Relaxed structures: P-3m1 SnS2(0001) on 6H SiC(10-10)

8 cells of SnS2(0001) on 2 of SiC(10-10), with [1-100] along [1-210]; the film is strained by +2.9% and −3.1% in the plane and +0.2% along its normal. The learned potential PET-MAD placed the film on the substrate, for up to three pairs of terminations. DFT then relaxed up to 6 Å on each side of the interface, with the rest of the substrate held and the rest of the film rigid, and the same atoms of each slab alone.

The interface (84 C, 64 S, 84 Si and 32 Sn atoms), relaxed in r2SCAN+rVV10:
264
Lattice="6.1485 0 0 0 15.0858 0 0 0 56" pbc="T T F"
C 1.539 1.813 7.494
C 4.613 1.813 7.494
Si 1.536 0.103 7.565
Si 4.611 0.103 7.565
Si 0 2.552 8.136
Si 3.075 2.552 8.136
C 0.001 14.342 8.148
C 3.075 14.342 8.148
Si 3.072 12.49 8.245
Si 6.147 12.49 8.245
C 3.072 4.348 8.37
C 6.146 4.348 8.37
Si 1.535 5.103 8.983
Si 4.609 5.103 8.983
C 1.536 11.892 9.116
C 4.61 11.892 9.116
C 1.534 6.904 9.238
C 4.608 6.904 9.238
Si 1.535 10.034 9.257
Si 4.609 10.034 9.257
Si 0.001 0.03 10.029
Si 3.075 0.03 10.029
C 0.002 1.878 10.018
C 3.076 1.878 10.018
Si 3.071 7.5 9.955
Si 6.146 7.5 9.955
C 3.072 9.418 10.029
C 6.146 9.418 10.029
Si 1.538 2.534 10.874
Si 4.612 2.534 10.874
C 1.538 4.403 10.899
C 4.612 4.403 10.899
Si 1.536 12.566 10.915
Si 4.611 12.566 10.915
C 1.538 14.433 10.87
C 4.612 14.433 10.87
Si 0 5.029 11.758
Si 3.074 5.029 11.758
C 3.073 6.921 11.803
C 6.148 6.921 11.803
Si 3.073 10.047 11.822
Si 6.147 10.047 11.822
C -0.001 11.932 11.776
C 3.074 11.932 11.776
Si 1.537 0.019 12.673
Si 4.612 0.019 12.673
C 1.537 1.891 12.67
C 4.612 1.891 12.67
Si 1.536 7.52 12.663
Si 4.61 7.52 12.663
C 1.536 9.431 12.672
C 4.61 9.431 12.672
Si 0 2.519 13.556
Si 3.074 2.519 13.556
C 0 4.405 13.556
C 3.074 4.405 13.556
Si 0 12.574 13.556
Si 3.074 12.574 13.556
C 0 14.459 13.556
C 3.074 14.459 13.556
Si 1.537 5.031 14.443
Si 4.611 5.031 14.443
C 1.537 6.916 14.443
C 4.611 6.916 14.443
Si 1.537 10.062 14.443
Si 4.611 10.062 14.443
C 1.537 11.948 14.443
C 4.611 11.948 14.443
Si 0 0.004 15.331
Si 3.074 0.004 15.331
C 0 1.895 15.331
C 3.074 1.895 15.331
Si 0 7.547 15.331
Si 3.074 7.547 15.331
C 0 9.438 15.331
C 3.074 9.438 15.331
Si 1.537 2.519 16.218
Si 4.611 2.519 16.218
C 1.537 4.405 16.218
C 4.611 4.405 16.218
Si 1.537 12.574 16.218
Si 4.611 12.574 16.218
C 1.537 14.459 16.218
C 4.611 14.459 16.218
Si 0 5.031 17.105
Si 3.074 5.031 17.105
C 0 6.916 17.105
C 3.074 6.916 17.105
Si 0 10.062 17.105
Si 3.074 10.062 17.105
C 0 11.948 17.105
C 3.074 11.948 17.105
Si 1.537 0.004 17.993
Si 4.611 0.004 17.993
C 1.537 1.895 17.993
C 4.611 1.895 17.993
Si 1.537 7.547 17.993
Si 4.611 7.547 17.993
C 1.537 9.438 17.993
C 4.611 9.438 17.993
Si 0 2.519 18.88
Si 3.074 2.519 18.88
C 0 4.405 18.88
C 3.074 4.405 18.88
Si 0 12.574 18.88
Si 3.074 12.574 18.88
C 0 14.459 18.88
C 3.074 14.459 18.88
Si 1.537 5.031 19.768
Si 4.611 5.031 19.768
C 1.537 6.916 19.768
C 4.611 6.916 19.768
Si 1.537 10.062 19.768
Si 4.611 10.062 19.768
C 1.537 11.948 19.768
C 4.611 11.948 19.768
Si 0.005 7.555 20.645
Si 3.077 7.555 20.645
C 6.145 9.436 20.641
C 3.08 1.888 20.665
C 6.128 1.886 20.665
C 3.078 9.434 20.653
Si 3.066 15.069 20.676
Si 6.137 15.068 20.677
Si 1.529 2.501 21.506
C 1.528 4.398 21.531
C 4.61 4.389 21.527
C 1.526 14.453 21.536
Si 4.604 2.501 21.583
Si 1.526 12.577 21.568
Si 4.601 12.584 21.571
C 4.599 14.47 21.567
Si 3.079 5.034 22.372
Si 6.132 5.034 22.395
C 0.016 6.904 22.421
C 3.096 6.909 22.422
Si 3.081 10.055 22.432
Si 6.144 10.065 22.414
C 3.068 11.923 22.45
C 6.13 11.937 22.471
C 1.521 1.871 23.248
Si 1.56 7.512 23.304
Si 4.639 7.546 23.302
C 1.519 9.395 23.272
C 4.637 9.425 23.319
Si 1.525 15.042 23.376
C 4.597 1.88 23.495
Si 4.574 15.053 23.457
C 3.087 4.405 24.115
C 6.134 14.434 24.137
Si 0.079 2.55 24.187
Si 2.969 2.55 24.16
C 6.106 4.417 24.168
Si 3.025 12.627 24.228
C 3.032 14.433 24.18
Si 6.131 12.634 24.291
Si 1.548 4.889 25.002
Si 1.561 10.046 25.016
Si 4.57 5.002 25.078
C 4.657 6.871 25.089
Si 4.574 10.033 25.115
C 1.506 11.904 25.078
C 1.591 6.785 25.15
C 4.559 11.911 25.155
C 3.036 9.378 25.792
Si 3.129 7.604 25.859
Si 0.051 7.464 25.955
C 0.029 9.356 25.965
S 1.472 2.799 26.071
S 4.349 12.332 26.932
S 4.118 4.429 27.065
Sn 1.772 12.432 27.185
S 0.793 14.722 27.436
S 0.492 9.976 27.576
S 3.909 0.718 27.654
S 0.428 6.601 27.91
S 3.682 7.836 28.009
Sn 5.19 2.621 28.904
Sn 4.707 10.423 29.141
Sn 5.099 14.2 29.212
Sn 1.664 4.35 29.289
Sn 2.1 0.586 29.452
Sn 1.654 8.29 29.47
Sn 4.727 6.5 29.881
S 6.145 12.156 30.057
S 2.607 10.382 30.311
S 3.029 13.7 30.431
S 3.116 2.578 30.552
S 6.127 0.747 30.754
S 5.707 8.618 30.806
S 2.509 6.434 30.948
S 5.774 4.657 30.958
S 3.674 0.859 33.767
S 0.6 2.745 33.767
S 3.674 4.631 33.767
S 0.6 6.516 33.767
S 3.674 8.402 33.767
S 0.6 10.288 33.767
S 3.674 12.174 33.767
S 0.6 14.059 33.767
Sn 1.621 0.86 35.234
Sn 4.696 2.745 35.234
Sn 1.621 4.631 35.234
Sn 4.696 6.517 35.234
Sn 1.621 8.402 35.234
Sn 4.696 10.288 35.234
Sn 1.621 12.174 35.234
Sn 4.696 14.06 35.234
S 5.716 0.859 36.7
S 2.642 2.745 36.7
S 5.716 4.631 36.7
S 2.642 6.516 36.7
S 5.716 8.402 36.7
S 2.642 10.288 36.7
S 5.716 12.174 36.7
S 2.642 14.059 36.7
S 3.674 0.859 39.709
S 0.6 2.745 39.709
S 3.674 4.631 39.709
S 0.6 6.516 39.709
S 3.674 8.402 39.709
S 0.6 10.288 39.709
S 3.674 12.174 39.709
S 0.6 14.059 39.709
Sn 1.621 0.86 41.176
Sn 4.696 2.745 41.176
Sn 1.621 4.631 41.176
Sn 4.696 6.517 41.176
Sn 1.621 8.402 41.176
Sn 4.696 10.288 41.176
Sn 1.621 12.174 41.176
Sn 4.696 14.06 41.176
S 5.716 0.859 42.642
S 2.642 2.745 42.642
S 5.716 4.631 42.642
S 2.642 6.516 42.642
S 5.716 8.402 42.642
S 2.642 10.288 42.642
S 5.716 12.174 42.642
S 2.642 14.059 42.642
S 3.603 0.864 45.643
S 0.529 2.75 45.643
S 3.603 4.635 45.643
S 0.529 6.521 45.643
S 3.603 8.407 45.643
S 0.529 10.293 45.643
S 3.603 12.178 45.643
S 0.529 14.064 45.643
Sn 1.55 0.865 47.108
Sn 4.624 2.751 47.108
Sn 1.55 4.637 47.108
Sn 4.624 6.522 47.108
Sn 1.55 8.408 47.108
Sn 4.624 10.294 47.108
Sn 1.55 12.18 47.108
Sn 4.624 14.065 47.108
S 5.642 0.865 48.575
S 2.568 2.751 48.575
S 5.642 4.636 48.575
S 2.568 6.522 48.575
S 5.642 8.408 48.575
S 2.568 10.294 48.575
S 5.642 12.179 48.575
S 2.568 14.065 48.575

The strained slab of P-3m1 SnS2(0001) alone (64 S and 32 Sn atoms), relaxed in r2SCAN+rVV10:
96
Lattice="6.1485 0 0 0 15.0858 0 0 0 34.56" pbc="T T F"
S 3.738 0.834 6.911
S 0.664 2.719 6.91
S 3.737 4.606 6.91
S 0.663 6.489 6.911
S 3.738 8.376 6.911
S 0.662 10.262 6.912
S 3.737 12.148 6.911
S 0.663 14.036 6.911
Sn 1.684 0.835 8.377
Sn 4.759 2.72 8.376
Sn 1.683 4.604 8.377
Sn 4.758 6.491 8.377
Sn 1.683 8.376 8.377
Sn 4.757 10.262 8.377
Sn 1.683 12.149 8.376
Sn 4.758 14.034 8.377
S 5.776 0.835 9.842
S 2.704 2.72 9.842
S 5.776 4.604 9.842
S 2.702 6.49 9.842
S 5.775 8.376 9.842
S 2.7 10.262 9.842
S 5.776 12.147 9.841
S 2.702 14.035 9.841
S 3.658 0.833 12.842
S 0.584 2.718 12.842
S 3.658 4.604 12.842
S 0.584 6.49 12.842
S 3.658 8.376 12.842
S 0.584 10.261 12.842
S 3.658 12.147 12.842
S 0.584 14.033 12.842
Sn 1.606 0.833 14.309
Sn 4.68 2.719 14.309
Sn 1.606 4.605 14.309
Sn 4.68 6.49 14.309
Sn 1.606 8.376 14.309
Sn 4.68 10.262 14.309
Sn 1.606 12.148 14.309
Sn 4.68 14.033 14.309
S 5.701 0.833 15.775
S 2.627 2.719 15.775
S 5.701 4.604 15.775
S 2.627 6.49 15.775
S 5.701 8.376 15.775
S 2.627 10.261 15.775
S 5.701 12.147 15.775
S 2.627 14.033 15.775
S 3.658 0.833 18.784
S 0.584 2.718 18.784
S 3.658 4.604 18.784
S 0.584 6.49 18.784
S 3.658 8.376 18.784
S 0.584 10.261 18.784
S 3.658 12.147 18.784
S 0.584 14.033 18.784
Sn 1.606 0.833 20.252
Sn 4.68 2.719 20.252
Sn 1.606 4.605 20.252
Sn 4.68 6.49 20.252
Sn 1.606 8.376 20.252
Sn 4.68 10.262 20.252
Sn 1.606 12.148 20.252
Sn 4.68 14.033 20.252
S 5.701 0.833 21.717
S 2.627 2.719 21.717
S 5.701 4.604 21.717
S 2.627 6.49 21.717
S 5.701 8.376 21.717
S 2.627 10.261 21.717
S 5.701 12.147 21.717
S 2.627 14.033 21.717
S 3.588 0.838 24.718
S 0.514 2.723 24.718
S 3.588 4.609 24.718
S 0.514 6.495 24.718
S 3.588 8.38 24.718
S 0.514 10.266 24.718
S 3.588 12.152 24.718
S 0.514 14.038 24.718
Sn 1.534 0.839 26.183
Sn 4.608 2.725 26.183
Sn 1.534 4.61 26.183
Sn 4.608 6.496 26.183
Sn 1.534 8.382 26.183
Sn 4.608 10.268 26.183
Sn 1.534 12.153 26.183
Sn 4.608 14.039 26.183
S 5.627 0.839 27.65
S 2.553 2.724 27.65
S 5.627 4.61 27.65
S 2.553 6.496 27.65
S 5.627 8.382 27.65
S 2.553 10.267 27.65
S 5.627 12.153 27.65
S 2.553 14.039 27.65

The interface (84 C, 64 S, 84 Si and 32 Sn atoms), relaxed in r2SCAN+rVV10:
264
Lattice="6.1485 0 0 0 15.0858 0 0 0 56" pbc="T T F"
Si 1.538 5.045 7.463
Si 4.612 5.045 7.463
C 1.537 11.921 7.486
C 4.611 11.921 7.486
C 1.533 6.829 7.603
C 4.607 6.829 7.603
Si 1.532 10.199 7.731
Si 4.606 10.199 7.731
Si 3.07 7.479 8.285
Si 6.144 7.479 8.285
C 3.069 9.378 8.318
C 6.144 9.378 8.318
C 0.001 1.846 8.497
C 3.075 1.846 8.497
Si 3.073 0.132 8.623
Si 6.147 0.132 8.623
Si 1.537 2.516 9.197
Si 4.612 2.516 9.197
Si 1.536 12.536 9.194
Si 4.611 12.536 9.194
C 1.537 14.413 9.225
C 4.611 14.413 9.225
C 1.538 4.379 9.266
C 4.613 4.379 9.266
Si 0.001 5.031 10.13
Si 3.075 5.031 10.13
C 3.073 6.912 10.142
C 6.147 6.912 10.142
C 3.073 11.944 10.135
C 6.148 11.944 10.135
Si 3.073 10.065 10.158
Si 6.147 10.065 10.158
C 1.537 1.903 11.044
C 4.611 1.903 11.044
Si 1.535 7.527 11.012
Si 4.609 7.527 11.012
C 1.536 9.428 11.015
C 4.61 9.428 11.015
Si 1.537 0.032 11.055
Si 4.611 0.032 11.055
Si -0.001 2.523 11.908
Si 3.074 2.523 11.908
C 0.001 4.409 11.914
C 3.075 4.409 11.914
Si 0 12.567 11.906
Si 3.074 12.567 11.906
C 0 14.45 11.905
C 3.074 14.45 11.905
Si 1.537 5.031 12.798
Si 4.611 5.031 12.798
C 1.537 6.916 12.798
C 4.611 6.916 12.798
Si 1.537 10.062 12.798
Si 4.611 10.062 12.798
C 1.537 11.948 12.798
C 4.611 11.948 12.798
Si 0 0.004 13.685
Si 3.074 0.004 13.685
C 0 1.895 13.685
C 3.074 1.895 13.685
Si 0 7.547 13.685
Si 3.074 7.547 13.685
C 0 9.438 13.685
C 3.074 9.438 13.685
Si 1.537 2.519 14.572
Si 4.611 2.519 14.572
C 1.537 4.405 14.572
C 4.611 4.405 14.572
Si 1.537 12.574 14.572
Si 4.611 12.574 14.572
C 1.537 14.459 14.572
C 4.611 14.459 14.572
Si 0 5.031 15.46
Si 3.074 5.031 15.46
C 0 6.916 15.46
C 3.074 6.916 15.46
Si 0 10.062 15.46
Si 3.074 10.062 15.46
C 0 11.948 15.46
C 3.074 11.948 15.46
Si 1.537 0.004 16.347
Si 4.611 0.004 16.347
C 1.537 1.895 16.347
C 4.611 1.895 16.347
Si 1.537 7.547 16.347
Si 4.611 7.547 16.347
C 1.537 9.438 16.347
C 4.611 9.438 16.347
Si 0 2.519 17.235
Si 3.074 2.519 17.235
C 0 4.405 17.235
C 3.074 4.405 17.235
Si 0 12.574 17.235
Si 3.074 12.574 17.235
C 0 14.459 17.235
C 3.074 14.459 17.235
Si 1.537 5.031 18.122
Si 4.611 5.031 18.122
C 1.537 6.916 18.122
C 4.611 6.916 18.122
Si 1.537 10.062 18.122
Si 4.611 10.062 18.122
C 1.537 11.948 18.122
C 4.611 11.948 18.122
Si 0 0.004 19.01
Si 3.074 0.004 19.01
C 0 1.895 19.01
C 3.074 1.895 19.01
Si 0 7.547 19.01
Si 3.074 7.547 19.01
C 0 9.438 19.01
C 3.074 9.438 19.01
Si 1.537 2.519 19.897
Si 4.611 2.519 19.897
C 1.537 4.405 19.897
C 4.611 4.405 19.897
Si 1.537 12.574 19.897
Si 4.611 12.574 19.897
C 1.537 14.459 19.897
C 4.611 14.459 19.897
Si 0 5.027 20.815
Si 3.083 5.03 20.752
C 3.074 6.917 20.796
C 6.139 6.913 20.807
Si 3.072 10.055 20.799
Si 6.146 10.07 20.799
C 3.078 11.934 20.792
C 6.146 11.956 20.818
C 1.518 1.881 21.641
C 4.618 1.883 21.67
Si 1.533 7.566 21.66
Si 4.601 7.559 21.689
C 1.526 9.441 21.684
C 4.616 9.451 21.706
Si 1.525 15.07 21.657
Si 4.609 15.071 21.671
Si 3.054 2.483 22.497
C 3.111 4.37 22.474
C 3.063 14.432 22.516
Si 0.008 2.506 22.562
Si 0.01 12.585 22.626
Si 3.067 12.564 22.564
C 6.142 14.468 22.557
C 0.024 4.39 22.652
Si 1.654 4.999 23.42
Si 4.568 4.951 23.499
C 4.583 6.825 23.526
C 1.538 6.864 23.455
Si 1.563 10.052 23.507
Si 4.576 10.079 23.534
C 1.542 11.914 23.502
C 4.617 11.976 23.544
C 2.959 1.804 24.219
Si 6.138 7.544 24.205
Si 3.049 7.634 24.197
C 3.07 9.369 24.264
C 6.141 9.389 24.253
Si 2.933 15.058 24.29
Si 0.036 0.006 24.351
C 0.008 1.958 24.353
Si 4.482 2.306 25.125
C 2.305 4.368 25.124
C 4.565 14.619 25.139
Si 1.582 2.57 25.212
C 3.935 4.15 25.168
Si 1.871 12.678 25.211
Si 4.218 12.777 25.229
C 1.482 14.426 25.187
S 6.098 8.658 25.992
S 1.799 5.656 26.261
S 4.58 0.648 26.606
S 4.696 4.387 26.82
S 1.697 11.211 26.979
S 1.743 2.296 27.326
S 4.824 12.355 27.289
Sn 2.727 8.481 28.01
Sn 5.601 6.571 28.232
S 2.065 14.635 28.218
Sn 2.502 4.463 28.408
Sn 5.912 10.573 28.691
Sn 5.572 2.433 29.01
Sn 2.721 12.409 29.092
Sn 5.716 14.353 29.323
S 3.473 6.432 29.661
S 0.755 8.595 29.68
S 0.404 4.718 29.78
S 3.724 10.202 29.844
Sn 2.559 0.625 30.376
S 0.589 12.133 30.411
S 3.399 2.924 30.474
S 0.362 0.954 31.231
S 3.67 13.693 31.182
S 4.496 0.694 33.842
S 1.422 2.58 33.842
S 4.496 4.466 33.842
S 1.422 6.351 33.842
S 4.496 8.237 33.842
S 1.422 10.123 33.842
S 4.496 12.008 33.842
S 1.422 13.894 33.842
Sn 2.443 0.695 35.31
Sn 5.517 2.58 35.31
Sn 2.443 4.466 35.31
Sn 5.517 6.352 35.31
Sn 2.443 8.238 35.31
Sn 5.517 10.123 35.31
Sn 2.443 12.009 35.31
Sn 5.517 13.895 35.31
S 0.39 0.694 36.775
S 3.464 2.58 36.775
S 0.39 4.466 36.775
S 3.464 6.351 36.775
S 0.39 8.237 36.775
S 3.464 10.123 36.775
S 0.39 12.009 36.775
S 3.464 13.894 36.775
S 4.496 0.694 39.784
S 1.422 2.58 39.784
S 4.496 4.466 39.784
S 1.422 6.351 39.784
S 4.496 8.237 39.784
S 1.422 10.123 39.784
S 4.496 12.008 39.784
S 1.422 13.894 39.784
Sn 2.443 0.695 41.252
Sn 5.517 2.58 41.252
Sn 2.443 4.466 41.252
Sn 5.517 6.352 41.252
Sn 2.443 8.238 41.252
Sn 5.517 10.123 41.252
Sn 2.443 12.009 41.252
Sn 5.517 13.895 41.252
S 0.39 0.694 42.718
S 3.464 2.58 42.718
S 0.39 4.466 42.718
S 3.464 6.351 42.718
S 0.39 8.237 42.718
S 3.464 10.123 42.718
S 0.39 12.009 42.718
S 3.464 13.894 42.718
S 4.425 0.699 45.718
S 1.351 2.585 45.718
S 4.425 4.471 45.718
S 1.351 6.356 45.718
S 4.425 8.242 45.718
S 1.351 10.128 45.718
S 4.425 12.013 45.718
S 1.351 13.899 45.718
Sn 2.372 0.7 47.184
Sn 5.446 2.586 47.184
Sn 2.372 4.472 47.184
Sn 5.446 6.358 47.184
Sn 2.372 8.243 47.184
Sn 5.446 10.129 47.184
Sn 2.372 12.015 47.184
Sn 5.446 13.9 47.184
S 0.316 0.7 48.65
S 3.39 2.586 48.65
S 0.316 4.471 48.65
S 3.39 6.357 48.65
S 0.316 8.243 48.65
S 3.39 10.129 48.65
S 0.316 12.014 48.65
S 3.39 13.9 48.65

The interface (84 C, 64 S, 84 Si and 32 Sn atoms), relaxed in r2SCAN+rVV10:
264
Lattice="6.1485 0 0 0 15.0858 0 0 0 56" pbc="T T F"
Si 3.066 12.787 7.248
Si 6.14 12.787 7.248
C 1.531 11.799 7.823
C 4.605 11.799 7.823
Si 1.53 9.98 8.069
Si 4.604 9.98 8.069
C 3.067 9.108 8.542
C 6.142 9.108 8.542
C 1.536 5.955 8.57
C 4.61 5.955 8.57
Si 0.001 0.016 8.777
Si 3.075 0.016 8.777
C 3.073 1.814 8.775
C 6.147 1.814 8.775
Si 3.072 7.008 8.798
Si 6.146 7.008 8.798
Si 1.535 2.582 9.38
Si 4.609 2.582 9.38
C 1.535 4.7 9.492
C 4.61 4.7 9.492
C 1.538 14.396 9.604
C 4.612 14.396 9.604
Si 1.537 12.525 9.662
Si 4.611 12.525 9.662
Si 3.074 9.995 10.539
Si 6.148 9.995 10.539
C 0 11.881 10.503
C 3.074 11.881 10.503
Si 3.073 5.052 10.578
Si 6.147 5.052 10.578
C 0.001 6.914 10.655
C 3.075 6.914 10.655
C 1.538 1.963 11.331
C 4.612 1.963 11.331
Si 1.538 0.061 11.376
Si 4.612 0.061 11.376
C 1.537 9.413 11.392
C 4.611 9.413 11.392
Si 1.537 7.526 11.452
Si 4.611 7.526 11.452
Si 0 2.513 12.257
Si 3.074 2.513 12.257
C 0 4.388 12.312
C 3.074 4.388 12.312
Si 0 12.585 12.303
Si 3.074 12.585 12.303
C 0.001 14.475 12.266
C 3.075 14.475 12.266
Si 1.537 5.031 13.186
Si 4.611 5.031 13.186
C 1.537 6.916 13.186
C 4.611 6.916 13.186
Si 1.537 10.062 13.186
Si 4.611 10.062 13.186
C 1.537 11.948 13.186
C 4.611 11.948 13.186
Si 0 0.004 14.074
Si 3.074 0.004 14.074
C 0 1.895 14.074
C 3.074 1.895 14.074
Si 0 7.547 14.074
Si 3.074 7.547 14.074
C 0 9.438 14.074
C 3.074 9.438 14.074
Si 1.537 2.519 14.961
Si 4.611 2.519 14.961
C 1.537 4.405 14.961
C 4.611 4.405 14.961
Si 1.537 12.574 14.961
Si 4.611 12.574 14.961
C 1.537 14.459 14.961
C 4.611 14.459 14.961
Si 0 5.031 15.848
Si 3.074 5.031 15.848
C 0 6.916 15.848
C 3.074 6.916 15.848
Si 0 10.062 15.848
Si 3.074 10.062 15.848
C 0 11.948 15.848
C 3.074 11.948 15.848
Si 1.537 0.004 16.736
Si 4.611 0.004 16.736
C 1.537 1.895 16.736
C 4.611 1.895 16.736
Si 1.537 7.547 16.736
Si 4.611 7.547 16.736
C 1.537 9.438 16.736
C 4.611 9.438 16.736
Si 0 2.519 17.623
Si 3.074 2.519 17.623
C 0 4.405 17.623
C 3.074 4.405 17.623
Si 0 12.574 17.623
Si 3.074 12.574 17.623
C 0 14.459 17.623
C 3.074 14.459 17.623
Si 1.537 5.031 18.511
Si 4.611 5.031 18.511
C 1.537 6.916 18.511
C 4.611 6.916 18.511
Si 1.537 10.062 18.511
Si 4.611 10.062 18.511
C 1.537 11.948 18.511
C 4.611 11.948 18.511
Si 0 0.004 19.398
Si 3.074 0.004 19.398
C 0 1.895 19.398
C 3.074 1.895 19.398
Si 0 7.547 19.398
Si 3.074 7.547 19.398
C 0 9.438 19.398
C 3.074 9.438 19.398
Si 1.537 2.519 20.286
Si 4.611 2.519 20.286
C 1.537 4.405 20.286
C 4.611 4.405 20.286
Si 1.537 12.574 20.286
Si 4.611 12.574 20.286
C 1.537 14.459 20.286
C 4.611 14.459 20.286
Si 0.004 5.04 21.145
Si 3.077 5.042 21.145
C 0.003 6.92 21.159
C 3.076 6.921 21.154
Si 3.078 10.086 21.209
Si 6.146 10.084 21.209
C 0.001 11.964 21.171
C 3.072 11.965 21.171
C 1.53 1.862 22.042
Si 1.543 7.572 22.042
Si 4.611 7.566 22.042
C 4.603 1.871 22.064
C 4.612 9.441 22.073
C 1.538 9.453 22.076
Si 1.526 15.052 22.087
Si 4.604 15.06 22.086
Si 0.006 2.491 22.917
Si 3.052 2.499 22.918
C 0.02 4.365 22.889
C 3.089 4.368 22.89
Si 3.084 12.54 23.028
Si 6.124 12.537 23.028
C 3.066 14.447 22.994
C 6.131 14.443 23.007
Si 1.559 5.016 23.723
Si 4.635 4.991 23.731
C 1.531 11.836 23.727
C 4.613 6.838 23.76
C 1.548 6.856 23.756
C 4.602 11.845 23.768
Si 1.535 9.998 24.037
Si 4.605 10.017 24.02
C 0.011 1.93 24.711
C 3.014 1.96 24.721
Si 0.001 7.437 24.664
Si 3.083 7.44 24.674
C 3.076 9.243 24.667
C 6.137 9.25 24.661
Si 3.05 0.015 24.771
Si 6.11 15.082 24.801
Si 4.602 2.545 25.538
C 1.568 4.516 25.549
Si 1.497 2.646 25.587
C 4.669 4.454 25.569
C 1.514 14.521 25.641
C 4.559 14.738 25.768
Si 0.046 5.453 26.115
Si 3.124 5.357 26.2
S 4.48 1.006 27.123
S 1.665 13.875 27.195
S 3.473 11.075 27.484
Sn 4.489 13.436 27.729
S 1.182 2.356 27.761
S 0.633 9.553 27.922
S 3.583 4.522 28.217
S 0.48 5.967 28.204
S 3.693 7.867 28.219
Sn 1.704 11.565 29.31
Sn 1.442 0.252 29.407
Sn 4.749 9.884 29.358
Sn 4.675 2.179 29.677
Sn 1.577 4.13 29.676
Sn 1.667 8.09 29.707
Sn 4.625 6.184 29.869
S 2.816 13.511 30.348
S 5.728 11.826 30.474
S 5.626 0.206 30.808
S 2.468 2.148 30.956
S 2.725 9.957 30.98
S 5.659 4.21 31.112
S 2.473 6.102 31.148
S 5.726 8.065 31.1
S 3.547 0.46 33.977
S 0.473 2.345 33.977
S 3.547 4.231 33.977
S 0.473 6.117 33.977
S 3.547 8.002 33.977
S 0.473 9.888 33.977
S 3.547 11.774 33.977
S 0.473 13.66 33.977
Sn 1.495 0.46 35.445
Sn 4.569 2.346 35.445
Sn 1.495 4.232 35.445
Sn 4.569 6.117 35.445
Sn 1.495 8.003 35.445
Sn 4.569 9.889 35.445
Sn 1.495 11.774 35.445
Sn 4.569 13.66 35.445
S 5.59 0.46 36.91
S 2.516 2.345 36.91
S 5.59 4.231 36.91
S 2.516 6.117 36.91
S 5.59 8.002 36.91
S 2.516 9.888 36.91
S 5.59 11.774 36.91
S 2.516 13.66 36.91
S 3.547 0.46 39.919
S 0.473 2.345 39.919
S 3.547 4.231 39.919
S 0.473 6.117 39.919
S 3.547 8.002 39.919
S 0.473 9.888 39.919
S 3.547 11.774 39.919
S 0.473 13.66 39.919
Sn 1.495 0.46 41.387
Sn 4.569 2.346 41.387
Sn 1.495 4.232 41.387
Sn 4.569 6.117 41.387
Sn 1.495 8.003 41.387
Sn 4.569 9.889 41.387
Sn 1.495 11.774 41.387
Sn 4.569 13.66 41.387
S 5.59 0.46 42.853
S 2.516 2.345 42.853
S 5.59 4.231 42.853
S 2.516 6.117 42.853
S 5.59 8.002 42.853
S 2.516 9.888 42.853
S 5.59 11.774 42.853
S 2.516 13.66 42.853
S 3.477 0.464 45.853
S 0.403 2.35 45.853
S 3.477 4.236 45.853
S 0.403 6.122 45.853
S 3.477 8.007 45.853
S 0.403 9.893 45.853
S 3.477 11.779 45.853
S 0.403 13.665 45.853
Sn 1.423 0.466 47.319
Sn 4.497 2.352 47.319
Sn 1.423 4.237 47.319
Sn 4.497 6.123 47.319
Sn 1.423 8.009 47.319
Sn 4.497 9.895 47.319
Sn 1.423 11.78 47.319
Sn 4.497 13.666 47.319
S 5.516 0.466 48.785
S 2.442 2.351 48.785
S 5.516 4.237 48.785
S 2.442 6.123 48.785
S 5.516 8.008 48.785
S 2.442 9.894 48.785
S 5.516 11.78 48.785
S 2.442 13.665 48.785
